Relaxed crystal structures

CdSeO3 (Pnma), relaxed in r2SCAN+rVV10:
{"group": "Pnma", "cell": {"a": 6.277, "b": 8.046, "c": 5.3}, "sites": [["Cd", "4a", 0, 0, 0], ["Se", "4c", 0.0262, 0.25, 0.4833], ["O", "4c", 0.0902, 0.25, 0.7967], ["O", "8d", 0.1735, 0.0864, 0.3682]]}

Al2SeO6 (Pnnm), relaxed in r2SCAN+rVV10:
{"group": "Pnnm", "cell": {"a": 4.448, "b": 4.767, "c": 7.921}, "sites": [["Al", "4e", 0, 0, 0.1907], ["Se", "2c", 0, 0.5, 0], ["O", "4g", 0.2016, 0.185, 0], ["O", "8h", 0.2266, 0.6637, 0.1628]]}

Al2SeO6 (P42/mnm), relaxed in r2SCAN+rVV10:
{"group": "P4_2/mnm", "cell": {"a": 4.341, "c": 8.434}, "sites": [["Se", "2a", 0, 0, 0], ["Al", "4e", 0, 0, 0.335], ["O", "4f", 0.2957, 0.2957, 0], ["O", "8j", 0.3091, 0.3091, 0.3395]]}

Ga2SeO6 (P42/mnm), relaxed in r2SCAN+rVV10:
{"group": "P4_2/mnm", "cell": {"a": 4.447, "c": 8.689}, "sites": [["Se", "2a", 0, 0, 0], ["Ga", "4e", 0, 0, 0.3348], ["O", "4f", 0.2892, 0.2892, 0], ["O", "8j", 0.3118, 0.3118, 0.3442]]}

Au2O(SeO3)2 (Pcca), no spin, relaxed in r2SCAN+rVV10:
{"group": "Pcca", "cell": {"a": 11.261, "b": 8.808, "c": 7.05}, "sites": [["Au", "8f", 0.0615, 0.2148, 0.4448], ["Se", "8f", 0.331, 0.332, 0.3563], ["O", "4c", 0, 0.0801, 0.25], ["O", "8f", 0.205, 0.2397, 0.2799], ["O", "8f", 0.6179, 0.377, 0.3655], ["O", "8f", 0.4123, 0.174, 0.4113]]}
